Relaxed structures: Pmmn Cu3Al(100) on R3m BaTiO3(11-20)

4 cells of Cu3Al(100) on 4 of BaTiO3(11-20), with [011] along [2-201]; the film is strained by +2.7% and −3.7% in the plane and +0.4% along its normal. The learned potential PET-MAD placed the film on the substrate, for up to three pairs of terminations. DFT then relaxed up to 6 Å on each side of the interface, with the rest of the substrate held and the rest of the film rigid, and the same atoms of each slab alone.

The interface (24 Al, 28 Ba, 72 Cu, 84 O and 28 Ti atoms), relaxed in r2SCAN+rVV10:
236
Lattice="-3.9862 5.6645 0 -12.02 -5.6645 0 0 0 44.8" pbc="T T F"
O -14.046 -1.433 6.539
O -10.045 -1.433 6.539
O -6.043 -1.433 6.539
O -6.028 4.232 6.539
Ba -12.024 -0.022 7.571
Ba -8.023 -0.022 7.571
Ba -4.021 -0.022 7.571
Ba -4.006 5.642 7.571
O -12.061 -2.998 7.714
O -8.06 -2.998 7.714
O -8.044 2.667 7.714
O -4.043 2.667 7.714
Ti -14.017 -2.634 7.794
Ti -10.016 -2.634 7.794
Ti -6.014 -2.634 7.794
Ti -5.999 3.031 7.794
O -10.063 -4.42 9.055
O -10.047 1.244 9.055
O -6.046 1.244 9.055
O -2.044 1.244 9.055
O -14.051 -1.506 9.205
O -10.05 -1.506 9.205
O -6.048 -1.507 9.205
O -6.033 4.158 9.205
O -12.081 -0.052 10.516
O -8.079 -0.052 10.516
O -4.078 -0.052 10.516
Ti -13.948 0.079 10.513
Ti -9.947 0.079 10.513
Ti -5.945 0.079 10.513
Ti -1.944 0.079 10.513
O -4.062 5.612 10.516
Ba -12.015 -2.841 10.569
Ba -8.014 -2.841 10.569
Ba -7.998 2.823 10.569
Ba -3.997 2.823 10.569
O -10.059 -4.327 11.934
O -10.043 1.338 11.934
O -6.042 1.338 11.934
O -2.04 1.338 11.934
O -14.053 -1.495 11.969
O -10.051 -1.495 11.969
O -6.049 -1.495 11.969
O -6.034 4.17 11.969
O -12.08 -2.893 13.365
O -8.079 -2.893 13.365
Ti -13.975 -2.778 13.365
Ti -9.973 -2.778 13.365
Ti -5.972 -2.778 13.365
Ba -12.007 -0.004 13.365
Ba -8.006 -0.004 13.365
Ba -4.004 -0.004 13.365
O -8.064 2.771 13.365
O -4.062 2.771 13.365
Ti -5.956 2.886 13.365
Ba -3.989 5.661 13.365
O -10.059 -4.327 14.796
O -14.053 -1.495 14.761
O -10.051 -1.495 14.761
O -6.049 -1.495 14.761
O -10.043 1.338 14.796
O -6.042 1.338 14.796
O -2.04 1.338 14.796
O -6.034 4.17 14.761
Ba -12.015 -2.836 16.192
Ba -8.013 -2.836 16.192
O -12.073 -0.061 16.192
O -8.071 -0.061 16.192
O -4.07 -0.061 16.192
Ti -13.967 0.054 16.192
Ti -9.966 0.054 16.192
Ti -5.964 0.054 16.192
Ti -1.962 0.054 16.192
Ba -7.998 2.828 16.192
Ba -3.996 2.828 16.192
O -4.054 5.604 16.192
O -10.059 -4.327 17.587
O -14.053 -1.495 17.623
O -10.051 -1.495 17.623
O -6.049 -1.495 17.623
O -10.043 1.338 17.587
O -6.042 1.338 17.587
O -2.04 1.338 17.587
O -6.034 4.17 17.623
O -12.08 -2.893 19.018
O -8.079 -2.893 19.018
Ti -13.975 -2.778 19.018
Ti -9.973 -2.778 19.018
Ti -5.972 -2.778 19.018
Ba -12.007 -0.004 19.018
Ba -8.006 -0.004 19.018
Ba -4.004 -0.004 19.018
O -8.064 2.771 19.018
O -4.062 2.771 19.018
Ti -5.956 2.886 19.018
Ba -3.989 5.661 19.018
O -14.048 -1.467 20.424
O -10.042 -1.461 20.445
O -6.04 -1.458 20.433
O -6.03 4.169 20.45
O -10.066 -4.301 20.486
O -6.03 1.343 20.513
O -2.038 1.349 20.492
O -10.036 1.371 20.507
Ba -12.028 -2.859 21.828
Ba -8.053 -2.867 21.832
Ti -14.003 0.028 21.815
Ti -9.989 0.023 21.826
Ti -5.982 -0.028 21.802
Ti -1.988 0.043 21.834
Ba -7.985 2.781 21.804
Ba -3.986 2.792 21.804
O -8.066 -0.054 21.896
O -4.054 -0.082 21.886
O -12.084 -0.039 21.864
O -4.05 5.588 21.861
O -6.048 -1.563 23.189
O -14.05 -1.515 23.221
O -10.098 -1.486 23.277
O -2.034 1.234 23.329
O -10.11 -4.364 23.353
O -6.03 1.202 23.427
O -10.085 1.258 23.373
O -6.006 4.144 23.363
Ti -5.908 2.751 24.518
Ti -9.923 2.863 24.504
O -12.103 -2.983 24.621
O -8.181 -2.921 24.643
Ti -13.982 -2.749 24.588
Ti -10.042 -2.73 24.602
O -4.024 2.632 24.558
O -8.058 2.685 24.59
Ba -3.969 -0.128 24.748
Ba -12.114 0 24.664
Ba -3.99 5.59 24.669
Ba -8.043 -0.1 24.793
O -14.116 -1.561 25.943
O -6.044 -1.563 25.87
O -10.242 -1.46 26.066
O -5.86 3.347 26.335
Al -5.794 -1.779 27.619
Al -10.656 -0.448 27.601
Al -4.814 2.474 27.604
Cu -9.944 -2.927 27.698
Cu -2.992 4.245 27.747
Cu -1.579 -0.587 27.775
Cu -13.254 0.36 27.829
Cu -2.317 1.734 27.81
Cu -11.438 1.974 27.837
Cu -7.351 3.232 27.834
Al -11.789 -4.583 27.878
Cu -12.563 -2.155 27.859
Cu -4.103 0.078 27.937
Cu -6.561 0.705 27.946
Cu -9.002 1.353 27.856
Cu -8.218 -1.101 28.034
Cu -12.219 -0.63 29.838
Cu -4.475 3.975 29.774
Al -9.005 -3.806 29.888
Cu -11.487 -3.115 29.898
Al -14.003 -2.397 29.912
Cu -7.169 -2.131 29.906
Cu -9.783 -1.364 29.877
Al -2.98 -0.979 29.917
Cu -14.742 0.05 29.918
Cu -1.239 0.793 29.947
Cu -3.75 1.508 29.946
Cu -6.205 2.214 29.885
Cu -8.724 2.89 29.864
Cu -5.496 -0.297 29.971
Al -7.984 0.431 29.991
Cu -10.463 1.102 29.983
Al -11.779 -4.589 32.001
Cu -7.546 -3.534 32.018
Cu -10.026 -2.819 31.996
Cu -12.533 -2.108 31.974
Al -5.771 -1.77 32.009
Cu -8.271 -1.083 31.978
Cu -1.512 -0.7 31.987
Al -10.772 -0.361 32.01
Cu -4.009 0.015 32.014
Cu -13.269 0.343 31.986
Cu -6.519 0.738 32.017
Cu -9.019 1.442 32.023
Cu -2.274 1.779 32.021
Al -4.776 2.51 31.998
Cu -7.268 3.188 31.987
Cu -3.025 4.267 31.978
Al -8.994 -3.838 34.094
Cu -11.494 -3.135 34.097
Al -13.992 -2.422 34.094
Cu -7.236 -2.078 34.098
Cu -9.74 -1.372 34.094
Al -2.984 -1.006 34.094
Cu -12.234 -0.662 34.098
Cu -5.484 -0.303 34.097
Cu -14.739 0.044 34.094
Al -7.982 0.41 34.094
Cu -1.226 0.755 34.098
Cu -10.482 1.113 34.097
Cu -3.73 1.46 34.094
Cu -6.224 2.171 34.098
Cu -8.729 2.877 34.094
Cu -4.472 3.945 34.097
Al -11.795 -4.612 36.181
Cu -7.551 -3.545 36.169
Cu -10.026 -2.835 36.17
Cu -12.549 -2.129 36.169
Al -5.785 -1.78 36.181
Cu -8.283 -1.062 36.165
Cu -1.54 -0.713 36.169
Al -10.784 -0.364 36.181
Cu -4.016 -0.003 36.17
Cu -13.281 0.355 36.165
Cu -6.539 0.703 36.169
Cu -9.014 1.413 36.17
Cu -2.273 1.771 36.165
Al -4.774 2.468 36.181
Cu -7.271 3.187 36.165
Cu -3.004 4.245 36.17
Cu -11.499 -3.121 38.242
Cu -5.489 -0.289 38.242
Cu -10.487 1.127 38.242
Cu -4.477 3.959 38.242
Al -9 -3.829 38.344
Al -13.998 -2.413 38.344
Cu -7.244 -2.056 38.25
Cu -9.742 -1.353 38.255
Al -2.99 -0.997 38.344
Cu -12.242 -0.64 38.25
Cu -14.741 0.063 38.255
Al -7.989 0.419 38.344
Cu -1.234 0.776 38.25
Cu -3.732 1.479 38.255
Cu -6.232 2.192 38.25
Cu -8.731 2.895 38.255

The strained slab of Pmmn Cu3Al(100) alone (24 Al and 72 Cu atoms), relaxed in r2SCAN+rVV10:
96
Lattice="-3.9862 5.6645 0 -12.02 -5.6645 0 0 0 24" pbc="T T F"
Al -11.811 -4.585 6.675
Al -5.802 -1.752 6.675
Al -10.799 -0.336 6.675
Al -4.79 2.496 6.675
Cu -7.557 -3.535 6.788
Cu -10.057 -2.823 6.771
Cu -12.555 -2.119 6.788
Cu -8.305 -1.053 6.787
Cu -1.547 -0.702 6.788
Cu -4.047 0.009 6.771
Cu -13.303 0.362 6.787
Cu -6.545 0.714 6.788
Cu -9.045 1.426 6.771
Cu -2.295 1.779 6.787
Cu -7.293 3.195 6.787
Cu -3.035 4.258 6.771
Al -9.025 -3.794 8.853
Cu -11.521 -3.1 8.879
Al -14.024 -2.378 8.853
Cu -7.254 -2.036 8.854
Cu -9.788 -1.327 8.854
Al -3.015 -0.961 8.853
Cu -12.252 -0.62 8.854
Cu -5.511 -0.268 8.878
Cu -14.786 0.089 8.854
Al -8.014 0.454 8.853
Cu -1.244 0.796 8.854
Cu -10.509 1.148 8.879
Cu -3.778 1.506 8.854
Cu -6.242 2.213 8.854
Cu -8.776 2.922 8.854
Cu -4.499 3.98 8.878
Cu -7.567 -3.502 10.946
Cu -10.055 -2.79 10.945
Cu -12.566 -2.086 10.946
Cu -8.307 -1.037 10.94
Cu -1.557 -0.67 10.946
Cu -4.045 0.042 10.945
Cu -13.305 0.379 10.94
Cu -6.556 0.746 10.946
Cu -9.043 1.458 10.945
Cu -2.297 1.795 10.94
Cu -7.295 3.211 10.94
Cu -3.033 4.29 10.945
Al -11.816 -4.57 10.954
Al -5.806 -1.738 10.953
Al -10.804 -0.322 10.954
Al -4.794 2.51 10.954
Al -9.022 -3.811 13.038
Cu -11.522 -3.108 13.041
Al -14.021 -2.395 13.038
Cu -7.264 -2.05 13.042
Cu -9.769 -1.345 13.038
Al -3.012 -0.979 13.038
Cu -12.262 -0.634 13.042
Cu -5.512 -0.276 13.041
Cu -14.767 0.071 13.038
Al -8.011 0.437 13.038
Cu -1.254 0.782 13.042
Cu -10.51 1.14 13.041
Cu -3.759 1.488 13.038
Cu -6.252 2.198 13.042
Cu -8.757 2.904 13.038
Cu -4.5 3.973 13.041
Al -11.824 -4.585 15.125
Cu -7.579 -3.518 15.114
Cu -10.054 -2.808 15.114
Cu -12.577 -2.102 15.114
Al -5.814 -1.753 15.125
Cu -8.311 -1.034 15.109
Cu -1.569 -0.685 15.114
Al -10.812 -0.337 15.125
Cu -4.044 0.024 15.114
Cu -13.309 0.382 15.109
Cu -6.567 0.731 15.114
Cu -9.042 1.44 15.114
Cu -2.301 1.798 15.109
Al -4.802 2.496 15.125
Cu -7.3 3.214 15.109
Cu -3.032 4.272 15.114
Cu -11.527 -3.094 17.186
Cu -7.272 -2.029 17.195
Cu -9.771 -1.326 17.199
Cu -12.27 -0.613 17.195
Cu -5.517 -0.262 17.186
Cu -14.769 0.09 17.199
Cu -1.262 0.803 17.195
Cu -10.515 1.154 17.186
Cu -3.761 1.507 17.199
Cu -6.26 2.219 17.195
Cu -8.759 2.923 17.199
Cu -4.505 3.987 17.186
Al -9.029 -3.802 17.288
Al -14.027 -2.386 17.288
Al -3.019 -0.97 17.288
Al -8.017 0.447 17.288
